Relaxed structures from a DFT study of these cases:
- interstitial H in RhAl (Pm-3m)
- a neutral Al vacancy in RhAl (Pm-3m)
- H trapped at a vacancy of Al in RhAl (Pm-3m)
- a neutral Rh vacancy in RhAl (Pm-3m)
- H trapped at a vacancy of Rh in RhAl (Pm-3m)
- H migration by the interstitial mechanism in RhAl (Pm-3m)

They can include metastable forms, forms that only their symmetry keeps from distorting, and reference structures, such as a clean host or a free molecule. Many lattices were held, and may come from another functional. Learned potentials proposed many of the starting structures, and made any amorphous part.

A supercell (54 Al, 1 H and 54 Rh atoms), relaxed in r2SCAN:
109
Lattice="8.9405 0 8.9405 0 8.9405 8.9405 0 -8.9405 8.9405" pbc="T T T"
Rh 0.012 0 2.982
Rh 2.98 0.001 3.13
Al 1.477 -1.502 4.5
Al 1.477 1.503 4.5
Rh 2.98 -2.985 5.967
Rh 2.98 0 6.015
Rh 5.965 0 5.967
Rh 2.98 2.986 5.967
Al 1.488 -4.472 7.452
Al 1.489 -1.49 7.461
Al 4.47 -1.49 7.461
Al 1.489 1.491 7.461
Al 4.47 1.491 7.462
Al 1.488 4.472 7.452
Rh 0 -2.98 8.943
Rh 2.98 -2.987 8.942
Rh 5.96 -2.98 8.943
Rh 5.967 0 8.942
Rh 0 2.98 8.943
Rh 2.98 2.987 8.942
Rh 5.96 2.98 8.943
Rh 2.98 0 8.957
Al 1.465 -7.426 10.431
Al 1.492 -4.473 10.431
Al 4.468 -4.473 10.431
Al 1.489 -1.49 10.431
Al 4.47 -1.49 10.43
Al 7.453 -1.488 10.431
Al 1.489 1.491 10.43
Al 4.47 1.491 10.431
Al 7.453 1.488 10.431
Al 1.492 4.474 10.431
Al 4.468 4.474 10.431
Al 1.464 7.425 10.431
Rh 2.98 -5.972 11.923
Rh 5.964 -5.956 11.924
Rh 0 -2.98 11.918
Rh 2.98 -2.987 11.919
Rh 5.96 -2.979 11.918
Rh 8.936 -2.984 11.924
Rh 2.98 0 11.905
Rh 5.967 0 11.919
Rh 0 2.98 11.918
Rh 2.98 2.987 11.919
Rh 5.96 2.98 11.918
Rh 8.936 2.984 11.924
Rh 2.98 5.973 11.923
Rh 5.964 5.957 11.924
Al 4.482 -7.438 13.441
Al 1.488 -4.472 13.409
Al 4.471 -4.472 13.409
Al 7.45 -4.47 13.41
Al 1.489 -1.49 13.4
Al 4.47 -1.49 13.4
Al 7.452 -1.491 13.409
Al 1.489 1.491 13.399
Al 4.47 1.491 13.4
Al 7.452 1.492 13.409
Al 1.488 4.472 13.409
Al 4.471 4.472 13.409
Al 7.45 4.47 13.41
Al 4.482 7.438 13.441
Rh 2.98 0 14.846
Rh 5.962 -5.958 14.906
Rh 8.938 -5.958 14.895
Rh 2.98 -2.985 14.894
Rh 5.962 -2.982 14.895
Rh 8.938 -2.982 14.906
Rh 5.965 0 14.894
Rh 8.935 0 14.908
Rh 2.98 2.986 14.894
Rh 5.962 2.983 14.895
Rh 8.938 2.983 14.907
Rh 5.962 5.958 14.906
Rh 8.938 5.958 14.895
Al 7.452 -7.449 16.392
Al 4.471 -4.468 16.392
Al 7.45 -4.47 16.392
Al 1.477 -1.502 16.361
Al 4.482 -1.502 16.361
Al 7.448 -1.491 16.392
Al 1.478 1.503 16.361
Al 4.482 1.502 16.361
Al 7.448 1.492 16.392
Al 4.471 4.468 16.392
Al 7.45 4.47 16.392
Al 7.452 7.449 16.392
Rh 2.98 0 17.733
Rh 8.936 -5.956 17.877
Rh 2.98 -2.968 17.879
Rh 5.964 -2.984 17.877
Rh 0.012 0 17.879
Rh 5.948 0 17.879
Rh 8.934 0 17.883
Rh 2.98 2.968 17.879
Rh 5.964 2.984 17.877
Rh 8.936 5.957 17.877
Al 7.45 -4.47 19.371
Al 4.496 -1.516 19.371
Al 7.447 -1.488 19.371
H 2.978 -0.015 19.372
Al 4.494 1.515 19.371
Al 7.447 1.488 19.371
Al 7.45 4.47 19.371
Rh 5.948 0 20.863
Rh 8.934 0 20.859
Al 7.448 -1.491 22.35
Al 7.448 1.492 22.349
Rh 8.935 0 23.835

A supercell (53 Al, 1 H and 54 Rh atoms), relaxed in r2SCAN:
108
Lattice="8.9405 0 8.9405 0 8.9405 8.9405 0 -8.9405 8.9405" pbc="T T T"
Al 1.479 -1.454 4.452
H 2.121 1.487 5.507
Rh 2.956 0.007 5.937
Rh 2.957 2.973 5.935
Rh 0.004 -2.99 5.957
Rh 2.982 -2.97 5.959
Al 1.485 -1.487 7.445
Al 4.466 -1.482 7.446
Al 4.47 1.49 7.447
Al 1.485 4.466 7.445
Al 1.492 -4.469 7.45
Al 1.464 1.49 7.459
Rh 0.004 -5.964 8.931
Rh 0 -2.982 8.941
Rh 2.981 -2.979 8.941
Rh 5.963 -2.98 8.942
Rh 2.978 0.004 8.94
Rh 5.962 0 8.941
Rh 2.977 2.975 8.94
Rh 5.962 2.979 8.941
Rh 0 5.961 8.941
Rh 2.981 5.958 8.941
Rh 0 -0.001 8.953
Rh -0.001 2.98 8.953
Al 1.489 -4.48 10.438
Al 4.458 -4.483 10.441
Al 1.491 -1.491 10.43
Al 4.473 -1.491 10.431
Al 7.466 -1.475 10.445
Al 1.49 1.49 10.435
Al 4.471 1.489 10.43
Al 7.462 1.489 10.441
Al 1.491 4.47 10.43
Al 4.473 4.47 10.431
Al 1.489 7.459 10.438
Al 1.49 -7.451 10.487
Rh 2.991 -5.948 11.908
Rh 0.002 -2.969 11.921
Rh 2.978 -2.97 11.922
Rh 5.962 -2.98 11.919
Rh 0.003 0.001 11.924
Rh 2.979 0.002 11.922
Rh 5.952 0.002 11.923
Rh 8.934 -0.008 11.912
Rh 0.003 2.977 11.924
Rh 2.979 2.977 11.922
Rh 5.952 2.976 11.923
Rh 0.002 5.948 11.921
Rh 2.978 5.949 11.922
Rh 5.962 5.959 11.92
Al 4.448 -7.452 13.383
Al 1.479 -4.509 13.394
Al 4.465 -4.477 13.403
Al 7.45 -4.471 13.411
Al 1.492 -1.494 13.412
Al 4.472 -1.493 13.412
Al 7.46 -1.482 13.408
Al 1.491 1.489 13.412
Al 4.474 1.489 13.412
Al 7.506 1.49 13.406
Al 1.492 4.472 13.412
Al 4.472 4.471 13.412
Al 7.459 4.461 13.408
Al 4.465 7.455 13.403
Rh 5.957 -8.937 14.897
Rh 5.958 -5.965 14.897
Rh 0.004 -2.972 14.897
Rh 2.981 -2.992 14.9
Rh 5.963 -2.982 14.9
Rh 0.001 0.002 14.898
Rh 2.98 -0.004 14.898
Rh 5.957 0.002 14.897
Rh 8.935 -0.012 14.908
Rh 0.001 2.977 14.898
Rh 2.98 2.982 14.898
Rh 5.957 2.977 14.897
Rh 8.933 2.991 14.908
Rh 5.963 5.961 14.9
Al 7.451 -7.451 16.391
Al 4.466 -4.48 16.386
Al 7.451 -4.471 16.391
Al 1.492 -1.492 16.391
Al 4.473 -1.493 16.39
Al 7.463 -1.479 16.377
Al 1.491 1.489 16.393
Al 4.472 1.489 16.39
Al 7.458 1.489 16.38
Al 4.472 4.472 16.391
Al 7.462 4.459 16.377
Al 7.451 7.45 16.391
Rh 5.963 -2.981 17.882
Rh 0.004 0.003 17.871
Rh 2.978 0.002 17.872
Rh 5.961 -0.001 17.879
Rh 2.978 2.977 17.872
Rh 5.961 2.98 17.88
Al 7.466 -4.486 19.386
Al 4.458 -1.479 19.381
Al 7.449 -1.494 19.37
Al 4.462 1.49 19.377
Al 7.449 1.489 19.371
Al 7.449 4.472 19.37
Rh 2.992 -0.014 20.846
Rh 8.933 -5.953 20.853
Rh 5.972 0 20.86
Rh 5.972 2.979 20.861
Al 7.45 -1.491 22.351
Al 7.45 1.489 22.351

A supercell (54 Al, 1 H and 53 Rh atoms), relaxed in r2SCAN:
108
Lattice="8.9405 0 8.9405 0 8.9405 8.9405 0 -8.9405 8.9405" pbc="T T T"
Rh 0.001 -0.007 3.012
Rh 0 2.968 2.975
Al 1.489 -1.49 4.474
Al 1.488 1.487 4.468
Rh 0 -2.983 5.963
Rh 2.979 -2.983 5.962
Rh 0 0.001 5.982
Rh 2.978 0 5.962
Rh 0 2.982 5.96
Rh 2.981 2.978 5.96
Rh 0 5.964 5.966
Al 1.499 4.474 7.442
Al 1.488 -4.478 7.453
Al 1.488 -1.489 7.453
Al 4.467 -1.49 7.452
Al 1.488 1.494 7.453
Al 4.473 1.487 7.452
Rh 0 -5.933 8.94
Rh 0 -2.96 8.941
Rh 2.977 -2.984 8.94
Rh 0 0.014 8.941
Rh 2.958 0.001 8.941
Rh 5.924 -0.006 8.941
Rh 0.001 3.002 8.94
Rh 2.981 2.982 8.94
Rh 5.968 2.967 8.941
Rh -0.001 5.959 8.941
Rh 2.975 5.964 8.941
H 0.004 7.602 8.941
Al 1.43 -7.518 10.369
Al 1.488 -4.478 10.428
Al 4.466 -4.473 10.426
Al 1.488 -1.489 10.428
Al 4.466 -1.49 10.429
Al 7.453 -1.439 10.426
Al 7.512 1.421 10.368
Al 1.488 1.493 10.428
Al 4.473 1.488 10.429
Al 1.499 4.474 10.438
Al 4.474 4.466 10.426
Al 1.488 7.5 10.426
Rh 2.983 -8.936 11.923
Rh 2.974 -5.968 11.915
Rh 5.96 -5.962 11.921
Rh 0 -2.983 11.918
Rh 2.979 -2.983 11.919
Rh 5.958 -2.979 11.923
Rh 0 0.001 11.899
Rh 2.978 0 11.919
Rh 5.958 0.004 11.923
Rh 0 2.982 11.92
Rh 2.981 2.979 11.921
Rh 5.967 2.972 11.915
Rh 0 5.964 11.915
Rh 2.983 5.961 11.923
Rh 5.962 5.957 11.918
Al 4.47 -7.451 13.411
Al 1.487 -4.474 13.407
Al 4.471 -4.477 13.411
Al 7.454 -4.474 13.415
Al 1.489 -1.49 13.407
Al 4.471 -1.486 13.411
Al 7.452 -1.49 13.414
Al 1.488 1.487 13.413
Al 4.471 1.489 13.411
Al 7.453 1.487 13.408
Al 1.487 4.467 13.415
Al 4.471 4.463 13.411
Al 7.454 4.467 13.406
Al 4.471 7.455 13.411
Rh 5.958 -8.936 14.898
Rh 5.966 -5.968 14.906
Rh 2.982 -2.979 14.898
Rh 5.962 -2.983 14.903
Rh -0.001 -0.005 14.867
Rh 2.983 0.005 14.898
Rh 5.963 0 14.903
Rh 0 2.968 14.906
Rh 2.974 2.973 14.907
Rh 5.96 2.978 14.901
Rh 5.958 5.962 14.898
Al 4.474 -4.474 16.395
Al 7.453 -4.478 16.394
Al 4.474 -1.49 16.393
Al 7.453 -1.489 16.394
Al 1.489 -1.44 16.395
Al 4.468 1.487 16.393
Al 7.453 1.494 16.394
Al 4.466 4.467 16.395
Al 7.442 4.474 16.383
Al 7.454 7.502 16.396
Al 7.511 -7.519 16.453
Al 1.429 1.421 16.453
Rh 5.963 -2.984 17.881
Rh 3.016 -0.006 17.881
Rh 5.983 0.001 17.881
Rh 2.973 2.967 17.881
Rh 5.96 2.982 17.881
Rh 5.966 5.965 17.881
Al 7.453 -4.478 19.368
Al 4.474 -1.49 19.369
Al 7.453 -1.489 19.368
Al 4.468 1.487 19.369
Al 7.453 1.494 19.368
Al 7.442 4.474 19.379
Rh 5.962 0 20.859
Al 7.451 -1.49 22.347
Al 7.452 1.488 22.353
